Relaxed structures: amorphous SiO2/HfO2 with an oxide layer of 50% In and 50% W

Each slab has the added oxide between SiO2 below and HfO2 above. Learned potentials melted, quenched and relaxed it. DFT then relaxed only its middle, for up to 12 steps.

A slab (Hf24In4O114Si24W4), relaxed in r2SCAN:
170
Lattice="10.5 0 0 0 10.5 0 0 0 30" pbc="T T F"
O 3.56 4.599 5.229
O 1.228 3.155 5.432
O 6.222 5.467 5.483
O 5.62 2.829 5.555
O 1.014 5.761 5.582
O 0.452 0.403 5.826
O 6.392 0.08 5.94
Si 5.069 4.354 5.875
Si 2.032 4.522 5.881
O 8.871 6.285 5.897
O 6.923 8.059 6.004
O 0.21 8.219 6.087
Si 7.275 6.494 6.238
Si 0.953 1.858 6.393
Si 10.4 6.647 6.383
Si 6.131 1.59 6.507
Si 7.186 9.444 6.819
Si 10.399 9.663 6.759
O 8.786 9.761 6.929
O 2.431 1.623 7.002
O 7.603 1.926 7.066
O 10.278 2.245 7.447
O 4.848 4.446 7.482
O 2.263 4.556 7.493
O 5.017 1.381 7.661
O 8.531 4.134 7.822
O 7.056 6.276 7.83
Si 8.781 2.547 7.954
O 0.083 6.417 7.993
Si 3.51 1.493 8.194
O 0.661 9.747 8.205
O 6.623 9.384 8.354
Si 3.548 4.322 8.451
Si 7.683 5.137 8.761
O 3.064 0.186 9.004
O 3.448 2.837 9.099
O 8.661 1.936 9.437
Si 1.552 10.318 9.446
O 3.596 5.51 9.509
Si 10.372 6.038 9.545
O 8.816 5.747 9.738
O 6.599 4.827 9.944
Si 6.658 9.064 9.957
O 0.853 1.13 10.113
O 0.72 4.734 10.066
O 6.723 7.485 10.248
O 7.942 9.964 10.413
O 0.182 7.262 10.549
Si 8.26 1.018 10.699
O 1.832 9.313 10.661
O 5.433 9.574 10.947
Si 6.483 6.071 11.045
Si 3.507 5.671 11.116
O 6.911 1.763 11.246
O 2.586 6.919 11.525
O 4.02 1.831 11.611
Si 1.142 4.363 11.621
O 4.982 5.944 11.628
Si 0.464 1.407 11.677
O 2.766 4.359 11.71
O 9.396 1.03 11.83
Si 1.012 7.047 11.933
O 0.581 2.95 12.072
Si 1.982 9.522 12.265
W 5.504 1.778 12.43
O 7.381 6.054 12.375
O 0.573 5.599 12.527
Si 5.095 9.289 12.54
O 1.392 0.482 12.631
O 0.941 8.388 12.849
O 3.497 9.269 12.753
O 6.005 8.158 13.162
O 5.555 0.19 13.355
O 5.627 3.151 13.495
Si 6.913 6.88 13.745
O 8.228 7.342 14.514
O 5.827 5.966 14.552
O 0.729 7.026 15.125
In 9.767 8.543 15.287
In 6.23 3.916 15.41
O 9.064 10.482 15.362
O 2.842 0.922 15.469
O 7.894 2.493 15.496
O 2.358 4.666 16.093
O 3.241 7.209 16.231
O 4.844 2.826 16.408
W 1.723 6.272 16.434
W 8.619 1.287 16.591
O 0.138 1.68 16.619
O 10.335 4.97 16.576
O 7.127 5.237 16.614
In 5.289 6.758 16.553
O 0.793 9.592 16.628
In 4.985 0.717 16.663
O 6.255 8.511 16.695
W 1.789 0.634 16.855
O 7.039 0.459 17.102
O 9.153 7.999 17.212
Hf 8.747 5.997 17.251
O 3.476 9.933 17.317
O 2.145 2.332 17.774
O 4.724 5.317 17.909
Hf 0.357 3.613 18.045
O 8.832 2.415 18.132
O 1.062 7.03 18.053
Hf 3.837 3.508 18.241
Hf 7.345 8.932 18.299
O 9.093 10.405 18.456
O 4.657 1.469 18.551
O 1.965 4.71 18.716
Hf 0.239 8.944 18.744
O 1.637 0.113 18.775
O 7.227 6.885 18.813
O 9.325 5.012 18.861
Hf 3.746 9.303 19.256
O 5.753 9.456 19.312
O 4.066 7.349 19.35
O 5.526 3.716 19.608
Hf 5.438 5.788 19.849
O 9.235 8.206 19.819
O 0.23 2.637 19.891
O 1.822 8.412 19.949
Hf 9.086 1.319 20.011
Hf 2.072 6.378 20.095
O 3.296 2.773 20.221
Hf 1.855 1.468 20.365
Hf 5.285 1.866 20.358
Hf 8.865 6.338 20.364
O 7.18 1.098 20.517
O 0.075 0.176 20.774
O 3.636 0.207 20.776
O 3.679 5.387 20.821
O 0.259 5.737 20.825
O 7.166 5.407 20.881
O 1.902 1.431 22.446
O 5.405 1.434 22.443
O 8.896 1.437 22.447
O 1.919 6.68 22.439
O 5.412 6.683 22.439
O 8.904 6.685 22.445
O 1.911 4.153 22.638
O 5.411 4.155 22.641
O 8.911 4.159 22.649
O 1.907 9.405 22.635
O 5.411 9.408 22.634
O 8.909 9.407 22.637
Hf 0.158 0.021 22.928
Hf 3.659 0.022 22.923
Hf 7.159 0.026 22.926
Hf 0.163 5.268 22.928
Hf 3.662 5.271 22.925
Hf 7.159 5.274 22.931
Hf 1.909 2.684 24.031
Hf 5.407 2.685 24.031
Hf 8.906 2.685 24.035
Hf 1.913 7.933 24.024
Hf 5.412 7.936 24.023
Hf 8.91 7.937 24.029
O 0.153 1.389 24.401
O 3.658 1.391 24.398
O 7.152 1.392 24.404
O 0.168 6.639 24.395
O 3.666 6.641 24.396
O 7.156 6.644 24.403
O 3.66 9.084 24.448
O 0.163 3.831 24.461
O 3.657 3.834 24.456
O 7.157 3.835 24.46
O 0.161 9.08 24.454
O 7.162 9.086 24.451

A slab (Hf24In4O114Si24W4), relaxed in r2SCAN:
170
Lattice="10.5 0 0 0 10.5 0 0 0 30" pbc="T T F"
O 8.038 7.598 5.291
O 9.515 9.741 5.313
O 1.297 8.131 5.376
O 1.598 0.231 5.541
O 1.614 5.299 5.493
O 8.597 4.931 5.676
O 2.584 2.646 5.79
O 6.602 9.758 5.77
Si 8.099 9.102 5.92
Si 0.568 9.525 5.874
Si 1.216 6.733 6.217
O 4.185 0.449 6.251
O 0.085 3.268 6.288
Si 1.607 3.85 6.298
Si 8.619 6.443 6.255
Si 2.69 1.112 6.373
O 10.165 6.702 6.656
Si 9.147 3.828 6.752
O 7.977 2.748 6.918
Si 5.559 10.349 6.909
O 8.351 9.051 7.532
O 0.426 9.484 7.5
O 7.773 6.522 7.627
O 2.138 6.81 7.552
O 6.371 1.012 7.656
O 2.039 4.202 7.817
O 2.243 1.185 7.943
O 9.152 0.88 8.118
Si 7.746 1.691 8.113
O 5.19 9.317 8.141
O 9.245 4.48 8.26
Si 9.56 9.828 8.288
Si 2.451 5.575 8.565
Si 8.066 5.465 8.808
O 4.051 5.562 8.81
O 6.657 4.666 8.887
Si 2.502 1.189 9.511
O 7.475 1.969 9.702
Si 5.29 5.002 9.745
Si 4.849 9.738 9.665
O 3.998 0.621 9.751
O 9.583 9.364 9.833
O 1.595 5.745 9.906
O 8.644 6.251 10.058
O 1.424 0.22 10.247
O 2.329 2.629 10.239
O 6.274 10.085 10.34
O 4.883 3.598 10.439
O 4.022 8.566 10.41
Si 7.007 0.926 10.874
O 5.712 5.98 11.015
Si 9.199 9.532 11.398
Si 1.487 5.86 11.508
O 8.291 0.333 11.648
Si 8.951 6.577 11.599
Si 1.344 0.122 11.876
O 6.057 1.691 11.906
Si 2.239 2.868 11.856
Si 5.131 2.997 11.934
O 0.001 6.318 11.938
O 8.58 8.13 11.908
Si 3.413 8.369 11.912
O 2.534 6.997 11.991
O 1.751 4.384 12.143
O 2.553 9.679 12.334
O 0.007 9.824 12.331
O 1.315 1.652 12.432
O 7.982 5.611 12.437
O 3.686 2.643 12.541
Si 6.36 5.591 12.495
O 5.863 4.102 12.841
O 4.583 8.337 12.973
O 5.986 6.499 13.752
W 5.383 8.035 14.7
O 5.902 9.743 14.7
O 1.857 0.308 14.992
O 9.577 1.155 15.136
O 7 2.176 15.073
In 0.049 9.887 15.389
O 9.403 4.066 15.602
O 3.82 7.853 15.565
O 8.881 8.784 15.632
W 8.59 2.471 15.825
O 3.279 2.342 16.021
O 6.476 7.511 16.058
In 5.794 0.69 16.23
W 2.367 0.88 16.644
O 1.658 6.084 16.766
O 3.949 10.46 16.969
In 10.365 5.215 17.131
O 8.657 6.432 17.052
O 1.154 9.681 17.116
O 1.009 2.03 17.209
W 8.109 8.143 17.153
O 5.593 2.43 17.344
Hf 3.171 7.148 17.375
O 6.813 9.625 17.418
O 8.27 2.272 17.53
In 3.942 3.678 17.45
O 4.499 5.642 17.622
O 9.455 8.628 18.301
O 2.392 3.893 18.834
O 10.121 4.079 18.8
O 2.285 0.654 18.876
O 4.647 7.84 18.867
O 2.055 7.867 18.938
O 7.388 4.432 19.02
O 7.197 7.626 19
Hf 6.529 2.5 19.13
O 10.252 0.781 19.17
Hf 0.831 2.522 19.241
Hf 0.746 9.527 19.165
O 7.463 0.651 19.282
Hf 5.928 5.908 19.345
Hf 6.015 9.614 19.459
O 4.974 3.868 19.635
O 5.043 1.032 19.652
Hf 8.811 4.391 20.513
O 9.738 6.154 20.477
Hf 3.357 0.615 20.604
Hf 3.243 4.418 20.627
Hf 3.299 7.742 20.566
Hf 8.608 7.721 20.603
Hf 8.861 0.792 20.656
O 4.527 6.08 20.738
O 9.813 9.363 20.732
O 9.927 2.618 20.815
O 4.491 9.41 20.836
O 2.266 2.47 20.985
O 7.373 2.558 21.039
O 1.973 9.533 20.973
O 2.08 5.999 21.062
O 7.213 6.018 21.054
O 7.208 9.379 21.063
O 3.199 0.749 22.703
O 8.449 0.748 22.707
O 3.196 4.248 22.705
O 8.448 4.248 22.709
O 3.199 7.748 22.702
O 8.45 7.747 22.708
O 0.67 0.748 22.896
O 5.921 0.748 22.9
O 0.669 4.249 22.9
O 5.919 4.246 22.899
O 0.67 7.749 22.899
O 5.923 7.747 22.899
Hf 1.785 2.5 23.187
Hf 7.036 2.498 23.192
Hf 1.784 6 23.186
Hf 7.035 5.996 23.19
Hf 1.786 9.498 23.184
Hf 7.037 9.498 23.189
Hf 4.449 0.747 24.289
Hf 9.702 0.747 24.291
Hf 4.448 4.246 24.29
Hf 9.699 4.247 24.293
Hf 4.449 7.747 24.287
Hf 9.7 7.748 24.292
O 0.347 2.496 24.713
O 3.154 2.5 24.661
O 5.596 2.497 24.716
O 8.405 2.5 24.667
O 0.346 5.998 24.714
O 3.152 6.003 24.66
O 5.594 5.996 24.712
O 8.403 5.999 24.666
O 0.347 9.498 24.712
O 3.154 9.501 24.659
O 5.596 9.496 24.712
O 8.405 9.501 24.665

A slab (Hf24In4O114Si24W4), relaxed in r2SCAN:
170
Lattice="10.5 0 0 0 10.5 0 0 0 30" pbc="T T F"
O 6.117 7.909 5.329
O 3.55 8.438 5.267
O 8.722 7.001 5.5
O 0.806 8.001 5.462
O 2.307 5.9 5.708
O 5.354 0.035 5.926
Si 2.321 7.546 5.889
O 6.654 5.325 5.97
Si 4.986 8.916 5.954
Si 7.18 6.887 6.059
O 6.625 2.439 6.331
Si 10.06 7.42 6.366
O 7.717 10.283 6.795
Si 6.469 0.862 6.851
O 0.992 3.598 6.902
Si 6.401 3.985 6.912
Si 1.484 5.181 6.957
O 0.138 6.085 7.127
O 9.618 8.591 7.418
O 4.889 4.062 7.482
O 7.299 7.582 7.545
O 2.421 7.739 7.504
O 4.834 8.659 7.56
Si 8.091 9.01 7.782
O 7.447 4.266 8.111
Si 1.266 2.675 8.237
O 2.571 5.163 8.183
O 0.709 1.144 8.35
O 2.777 10.134 8.347
O 2.889 2.609 8.428
Si 3.432 8.661 8.354
O 6.251 1.048 8.476
Si 3.678 4.028 8.548
O 8.013 9.683 9.226
Si 1.493 0 9.274
O 0.74 3.717 9.437
Si 7.918 4.254 9.648
O 0.691 9.169 9.748
Si 6.692 10.495 9.672
O 9.17 5.232 9.796
O 3.477 8.14 9.895
O 4.186 4.412 10.023
O 5.651 9.318 9.97
O 8.319 2.783 10.212
Si 0.164 4.964 10.355
O 0.729 6.526 10.511
O 2.073 0.702 10.607
O 6.738 4.801 10.599
Si 4.802 8.254 10.822
Si 0.199 8.064 10.895
Si 5.22 5.119 11.008
O 5.234 6.726 11.04
O 6.987 0.73 11.059
O 9.092 8.105 11.13
Si 7.866 1.994 11.564
O 0.21 4.251 11.813
O 3.791 2.254 11.896
Si 2.534 1.254 12.028
O 9.195 1.308 12.272
O 4.819 8.893 12.292
O 0.634 8.723 12.377
O 5.037 4.562 12.54
O 7.027 2.881 12.569
O 1.263 1.901 12.748
In 9.033 9.226 12.843
O 2.975 10.481 13.046
O 8.738 5.201 13.144
Si 10.185 4.559 13.307
Si 10.335 1.636 13.42
Si 4.523 9.994 13.405
O 5.411 0.856 13.452
W 4.865 2.64 13.517
Hf 6.863 4.895 13.629
O 0.771 5.475 14.012
O 9.976 3.083 14.166
O 7.729 9.585 14.244
O 10.368 0.291 14.309
O 2.524 7.452 14.29
In 1.474 9.201 14.303
O 6.385 6.514 14.432
O 3.507 2.503 14.516
O 5.937 3.513 14.729
O 4.729 9.288 14.829
Si 1.917 6.147 14.954
In 6.646 8.265 15.33
O 2.903 5.026 15.512
O 10.273 8.554 15.526
O 9.051 5.654 15.73
O 2.561 10.127 15.889
O 1.093 6.57 16.359
O 4.928 1.025 16.601
W 9.777 6.966 16.584
W 4.185 9.996 16.696
Hf 9.627 10.219 16.736
O 8.221 1.189 16.806
O 0.309 1.418 16.775
Hf 9.52 3.01 16.771
O 8.242 8.195 16.836
O 7.592 3.9 17.092
O 5.567 8.764 17.113
O 0.615 4.029 17.208
O 4.831 4.476 17.2
Hf 2.535 4.558 17.418
W 6.28 4.579 18.146
O 6.798 6.313 18.16
O 0.446 9.785 18.217
O 9.65 6.552 18.311
In 1.711 1.036 18.388
O 3.408 10.057 18.416
O 2.961 2.804 18.51
O 2.973 6.093 18.519
O 8.551 9.911 18.6
O 9.1 2.675 18.686
Hf 7.508 1.248 18.839
Hf 7.09 8.327 18.849
O 6.05 2.679 19.046
O 6.147 10.248 19.377
O 5.412 7.866 19.846
O 5.456 4.855 19.871
O 0.55 1.184 20.146
Hf 4.249 2.983 20.146
O 0.614 4.691 20.104
Hf 9.977 9.781 20.145
Hf 3.996 6.385 20.162
Hf 4.375 9.697 20.236
Hf 9.97 6.293 20.319
Hf 10.035 3.078 20.369
O 0.365 8.071 20.451
O 8.272 8.068 20.488
O 3.572 1.102 20.642
O 8.396 1.116 20.657
O 8.608 4.627 20.71
O 3.12 8.164 20.733
O 3.172 4.543 20.771
O 4.35 2.863 22.339
O 9.599 2.86 22.337
O 4.351 6.352 22.337
O 9.6 6.357 22.337
O 4.353 9.853 22.333
O 9.606 9.855 22.337
O 1.82 2.856 22.528
O 7.071 2.857 22.531
O 1.821 6.355 22.528
O 7.072 6.355 22.534
O 1.826 9.856 22.535
O 7.076 9.854 22.526
Hf 2.937 1.107 22.818
Hf 8.189 1.107 22.813
Hf 2.941 4.606 22.82
Hf 8.189 4.606 22.82
Hf 2.94 8.104 22.815
Hf 8.192 8.105 22.819
Hf 0.351 2.856 23.922
Hf 5.602 2.856 23.924
Hf 0.354 6.355 23.922
Hf 5.603 6.354 23.925
Hf 0.353 9.855 23.924
Hf 5.605 9.853 23.917
O 1.496 1.107 24.347
O 4.306 1.108 24.289
O 6.747 1.103 24.338
O 9.553 1.109 24.29
O 1.501 4.603 24.345
O 4.307 4.613 24.298
O 6.751 4.602 24.349
O 9.558 4.613 24.295
O 1.502 8.103 24.345
O 4.309 8.106 24.288
O 6.752 8.107 24.346
O 9.56 8.108 24.294

A slab (Hf24In4O114Si24W4), relaxed in r2SCAN:
170
Lattice="10.5 0 0 0 10.5 0 0 0 30" pbc="T T F"
O 10.174 3.996 5.261
O 0.719 6.55 5.329
O 10.313 9.225 5.422
O 7.575 3.194 5.563
O 2.319 4.42 5.64
O 6.128 1.006 5.739
O 9.475 1.37 5.652
O 4.923 3.544 5.914
Si 0.816 5 5.893
Si 9.132 2.937 5.97
Si 0.765 8.012 6.033
O 2.261 8.677 6.093
Si 6.217 2.586 6.24
O 4.152 6.164 6.182
Si 10.264 0.127 6.306
O 5.412 8.695 6.316
Si 3.755 4.588 6.412
O 3.888 0.28 6.492
O 1.303 0.606 6.522
Si 5.433 10.312 6.633
Si 2.505 10.096 6.895
Si 4.936 7.294 7.058
O 0.504 5.069 7.491
O 6.242 6.45 7.505
O 9.269 3.171 7.574
O 0.287 7.834 7.577
O 9.679 10.195 7.769
O 6.409 2.52 7.865
O 8.171 8.088 7.927
O 3.454 4.271 7.976
O 6.099 10.469 8.116
Si 9.619 8.668 8.327
Si 9.75 4.507 8.359
O 4.032 7.667 8.362
O 8.523 5.543 8.485
Si 7.463 6.754 8.498
O 2.544 9.824 8.487
Si 6.594 1.3 8.927
Si 3.348 8.721 9.36
O 8.131 1.376 9.472
Si 3.039 3.964 9.501
O 1.744 2.986 9.818
O 10.209 4.524 9.873
O 9.838 8.358 9.891
O 6.952 6.971 10.017
O 5.76 1.229 10.31
O 4.287 3.323 10.3
O 2.702 5.332 10.341
O 2.292 8.016 10.346
O 4.514 9.334 10.318
Si 0.51 3.502 10.792
O 9.97 0.144 10.909
Si 8.896 1.318 10.912
O 9.862 2.531 11.301
Si 9.822 9.103 11.329
O 5.808 5.08 11.376
Si 6.587 6.489 11.523
Si 4.854 3.853 11.733
Si 6.139 1.234 11.879
Si 2.397 5.186 11.942
Si 2.073 8.107 11.942
Si 4.771 9.062 11.891
O 7.739 1.23 12.051
O 1.081 4.262 12.104
O 5.612 7.702 12.127
O 0.628 8.713 12.224
O 8.511 8.919 12.188
O 5.517 2.587 12.508
O 7.773 6.188 12.546
O 3.628 4.412 12.643
O 2.161 6.628 12.608
O 3.294 8.973 12.573
O 5.504 10.374 12.609
In 8.289 7.679 13.766
O 10.267 7.169 14.49
O 5.361 5.652 14.646
O 4.362 8.24 15.04
O 7.277 8.663 15.197
In 5.565 9.993 15.292
O 2.471 5.925 15.446
O 6.973 1.13 15.465
W 4.284 6.559 15.607
W 0.609 6.142 15.653
O 1.934 2.597 15.755
O 10.113 4.73 15.908
O 3.882 0.565 16.002
O 9.163 2.584 16.701
O 8.072 6.481 16.672
W 3.048 1.924 16.858
O 8.892 10.242 16.942
W 7.934 1.326 16.953
O 4.19 3.236 17.22
Hf 8.238 4.591 17.221
O 4.975 6.567 17.229
O 0.48 6.966 17.173
Hf 7.847 8.434 17.187
O 6.848 3.072 17.345
O 6.146 9.655 17.258
O 2.029 1.561 18.398
O 7.24 0.997 18.7
O 9.409 4.764 18.836
O 6.873 5.055 18.822
O 9.364 8.284 18.865
O 4.614 1.301 19.016
Hf 5.527 3.245 18.971
O 1.489 4.889 18.998
O 6.872 8.143 18.984
O 9.796 1.339 19.106
O 1.502 8.336 19.061
O 4.349 4.886 19.182
O 4.348 8.376 19.152
In 0.287 10.015 19.246
In 0.415 3.083 19.263
Hf 0.436 6.619 19.336
Hf 5.643 10.014 19.254
Hf 5.499 6.601 19.401
O 7.073 3.013 20.392
Hf 8.31 1.313 20.545
Hf 3.137 1.376 20.531
Hf 2.909 4.806 20.585
Hf 8.146 4.794 20.562
Hf 8.195 8.283 20.595
Hf 2.924 8.431 20.57
O 1.893 10.284 20.595
O 1.898 2.985 20.73
O 7.058 10.058 20.711
O 1.835 6.606 20.803
O 7.021 6.528 20.874
O 9.591 6.544 20.916
O 4.405 3.09 20.965
O 9.522 3.139 21.02
O 4.313 6.611 21.046
O 9.544 10.001 21.018
O 4.368 10.112 21.018
O 3.195 1.339 22.667
O 8.445 1.341 22.672
O 3.186 4.825 22.67
O 8.436 4.825 22.672
O 3.193 8.329 22.669
O 8.445 8.329 22.67
O 0.469 1.331 22.862
O 5.72 1.335 22.865
O 0.463 4.828 22.866
O 5.712 4.833 22.871
O 0.469 8.326 22.859
O 5.715 8.33 22.866
Hf 4.599 3.082 23.157
Hf 9.845 3.078 23.158
Hf 4.599 6.581 23.157
Hf 9.851 6.577 23.155
Hf 4.604 10.084 23.154
Hf 9.855 10.078 23.152
Hf 1.936 1.33 24.25
Hf 1.935 8.326 24.25
Hf 7.187 1.334 24.255
Hf 1.931 4.826 24.254
Hf 7.182 4.831 24.258
Hf 7.185 8.331 24.252
O 3.223 3.08 24.628
O 8.473 3.082 24.633
O 3.223 6.579 24.625
O 8.475 6.579 24.623
O 3.227 10.082 24.618
O 8.478 10.083 24.619
O 0.781 3.077 24.684
O 6.031 3.082 24.686
O 0.784 6.579 24.682
O 6.034 6.585 24.687
O 0.788 10.076 24.677
O 6.038 10.082 24.68

A slab (Hf24In4O114Si24W4), relaxed in r2SCAN:
170
Lattice="10.5 0 0 0 10.5 0 0 0 30" pbc="T T F"
O 3.506 0.895 5.216
O 6.03 0.002 5.343
O 8.492 1.073 5.444
O 0.724 1.404 5.366
O 3.828 8.836 5.655
Si 4.524 10.298 5.879
Si 2.151 1.126 6.099
Si 9.848 1.529 6.223
O 1.508 7.546 6.216
Si 7.138 0.727 6.289
O 4.62 3.964 6.328
O 7.426 4.479 6.272
O 1.972 4.996 6.425
O 9.909 5.659 6.506
O 9.697 3.078 6.63
Si 2.565 8.672 6.699
O 1.912 10.171 6.821
O 6.497 2.115 6.859
Si 6.124 3.7 6.931
Si 0.924 6.165 6.89
O 2.488 2.455 6.995
Si 3.104 3.962 6.995
Si 8.919 4.444 6.978
O 4.598 0.019 7.517
O 9.974 0.565 7.537
O 7.571 10.186 7.472
O 3.237 8.404 8.174
Si 8.942 10.105 8.355
O 6.092 4.233 8.475
O 3.309 4.565 8.461
O 0.801 6.593 8.46
O 8.658 4.427 8.597
O 9.435 8.549 8.589
Si 4.135 9.627 8.802
O 7.034 6.6 9.066
Si 7.287 4.999 9.29
O 5.438 8.783 9.31
Si 10.481 7.61 9.389
O 8.751 0.328 9.781
Si 5.829 7.328 9.89
Si 3.643 4.973 10.002
O 4.639 6.246 9.962
O 3.446 10.423 9.981
O 1.002 8.583 10.185
O 9.669 6.751 10.486
O 4.195 3.676 10.83
O 7.235 4.753 10.896
O 2.394 5.522 10.921
Si 8.877 0.295 11.383
O 6.339 7.64 11.398
Si 3.575 10.373 11.603
Si 0.884 9.08 11.721
O 10.364 10.326 11.83
O 7.733 9.8 11.906
O 3.392 1.37 12.045
O 8.665 1.755 12.02
O 5.031 9.838 12.02
Si 9.906 6.568 12.079
Si 3.743 2.917 12.223
O 2.371 9.464 12.217
Si 6.392 8.996 12.276
Si 1.855 5.057 12.392
O 0.246 5.225 12.367
Si 7.399 5.167 12.456
O 2.291 3.53 12.62
O 0.22 7.881 12.608
O 8.448 6.375 12.72
O 6.008 5.615 13.208
O 4.872 3.063 13.333
O 7.94 3.899 13.269
Si 8.582 2.444 13.48
O 2.411 5.854 13.689
O 6.476 8.692 13.84
O 10.092 2.593 14.103
O 7.682 1.627 14.542
In 5.84 2.381 14.944
O 4.429 7.38 14.893
O 1.943 1.279 14.978
W 5.548 5.806 14.994
O 4.361 10.098 15.191
O 0.761 6.974 15.268
W 5.601 8.835 15.52
W 2.045 5.685 15.586
O 10.178 0.324 15.681
W 0.441 2.088 15.683
O 1.152 4.137 15.718
O 6.249 4.301 15.694
O 3.842 5.124 15.7
O 6.739 6.881 15.725
In 0.472 8.848 15.997
O 6.9 9.998 16.08
Hf 3.131 0.578 16.583
O 4.86 1.861 16.647
O 9.483 2.399 16.848
O 9.185 8.8 16.995
O 2.208 9.345 16.959
Hf 8.523 0.216 17.075
O 1.62 1.919 17.229
O 5.274 8.308 17.245
O 2.232 6.427 17.291
O 7.29 1.408 18.308
O 3.699 0.869 18.569
Hf 5.412 2.309 18.589
O 9.76 0.715 18.71
O 7.318 9.44 18.828
O 3.857 3.671 18.898
O 7.055 3.777 18.905
Hf 1.976 7.759 18.855
Hf 8.888 2.683 19.043
O 0.204 3.645 19.04
In 9.069 8.065 18.97
O 0.488 9.05 18.976
In 2.041 2.62 19.099
O 10.475 6.564 19.14
Hf 5.757 8.064 19.18
O 3.741 8.674 19.243
O 7.489 6.863 19.503
O 5.171 6.252 19.874
O 2.233 6.302 20.218
O 5.476 1.2 20.295
O 1.891 1.099 20.439
Hf 0.363 5.135 20.394
Hf 7.023 5.129 20.379
Hf 0.216 10.434 20.405
Hf 3.635 10.351 20.398
Hf 7.279 0.199 20.452
Hf 3.758 4.982 20.46
O 8.723 1.598 20.733
O 8.925 4.354 20.756
O 1.993 3.891 20.939
O 5.584 9.215 20.891
O 8.97 9.287 20.904
O 5.464 3.958 21.011
O 1.953 9.176 20.97
O 0.219 5.155 22.563
O 3.704 5.156 22.563
O 7.209 5.155 22.559
O 0.218 10.406 22.567
O 3.713 10.404 22.571
O 7.217 10.405 22.572
O 0.219 2.629 22.765
O 3.716 2.628 22.764
O 7.22 2.63 22.761
O 0.212 7.88 22.758
O 3.712 7.88 22.764
O 7.214 7.879 22.755
Hf 5.466 3.745 23.045
Hf 8.97 3.744 23.048
Hf 1.967 3.746 23.051
Hf 1.962 8.997 23.052
Hf 5.464 8.997 23.055
Hf 8.964 8.997 23.051
Hf 0.212 6.411 24.148
Hf 3.71 6.407 24.148
Hf 7.211 6.409 24.144
Hf 0.218 1.158 24.155
Hf 3.718 1.159 24.154
Hf 7.219 1.162 24.154
O 1.963 5.117 24.525
O 5.46 5.116 24.514
O 8.963 5.119 24.515
O 1.965 10.366 24.526
O 5.467 10.367 24.528
O 8.972 10.366 24.524
O 1.969 2.309 24.581
O 5.47 2.309 24.574
O 8.968 2.309 24.581
O 1.959 7.559 24.578
O 5.464 7.556 24.576
O 8.96 7.559 24.575
